Relaxed crystal structures

La2Pt4B (P21/m), relaxed in r2SCAN:
{"group": "P2_1/m", "cell": {"a": 5.82, "b": 6.247, "c": 8.299, "beta": 109.65}, "sites": [["La", "2e", 0.2395, 0.25, 0.0863], ["La", "2e", 0.7544, 0.25, 0.5791], ["Pt", "2e", 0.1829, 0.25, 0.445], ["Pt", "2e", 0.6539, 0.25, 0.9241], ["Pt", "4f", 0.2161, 0.5323, 0.7691], ["B", "2e", 0.3539, 0.25, 0.7043]]}

La2Pt4B (C2/m), relaxed in r2SCAN:
{"group": "C2/m", "cell": {"a": 9.543, "b": 5.534, "c": 10.451, "beta": 106.07}, "sites": [["La", "2a", 0, 0, 0], ["La", "2d", 0, 0.5, 0.5], ["La", "4i", 0.1048, 0, 0.3304], ["Pt", "4i", 0.5465, 0, 0.1544], ["Pt", "8j", 0.2975, 0.2492, 0.1546], ["Pt", "4i", 0.7878, 0, 0.3898], ["B", "4i", 0.3342, 0, 0.0023]]}

La2Pt4B (P21/m), relaxed in PBEsol:
{"group": "P2_1/m", "cell": {"a": 6.044, "b": 5.805, "c": 8.419, "beta": 112.07}, "sites": [["La", "2e", 0.2417, 0.25, 0.0925], ["La", "2e", 0.7578, 0.25, 0.5671], ["Pt", "2e", 0.1816, 0.25, 0.4417], ["Pt", "2e", 0.6634, 0.25, 0.9282], ["Pt", "4f", 0.214, 0.5143, 0.7698], ["B", "2e", 0.3924, 0.25, 0.6948]]}

La2Pt4B (P21/m), no spin, relaxed in r2SCAN:
{"group": "P2_1/m", "cell": {"a": 6.139, "b": 5.857, "c": 8.502, "beta": 112.67}, "sites": [["La", "2e", 0.241, 0.25, 0.0913], ["La", "2e", 0.7579, 0.25, 0.5699], ["Pt", "2e", 0.1833, 0.25, 0.4418], ["Pt", "2e", 0.6644, 0.25, 0.9266], ["Pt", "4f", 0.2149, 0.5156, 0.7698], ["B", "2e", 0.3889, 0.25, 0.6957]]}

Pt5Be3 (P4/mmm), relaxed in r2SCAN:
{"group": "P4/mmm", "cell": {"a": 2.768, "c": 12.876}, "sites": [["Pt", "1a", 0, 0, 0], ["Pt", "2g", 0, 0, 0.2216], ["Pt", "2h", 0.5, 0.5, 0.389], ["Be", "1b", 0, 0, 0.5], ["Be", "2h", 0.5, 0.5, 0.1167]]}

Pt2ZrAl (P63/mmc), no spin, relaxed in r2SCAN:
{"group": "P6_3/mmc", "cell": {"a": 4.271, "c": 8.688}, "sites": [["Zr", "2c", "1/3", "2/3", 0.25], ["Pt", "4f", "1/3", "2/3", 0.5871], ["Al", "2a", 0, 0, 0]]}

ThPt2Al (P63/mmc), no spin, relaxed in r2SCAN:
{"group": "P6_3/mmc", "cell": {"a": 4.403, "c": 9.57}, "sites": [["Th", "2c", "1/3", "2/3", 0.25], ["Pt", "4f", "1/3", "2/3", 0.576], ["Al", "2a", 0, 0, 0]]}
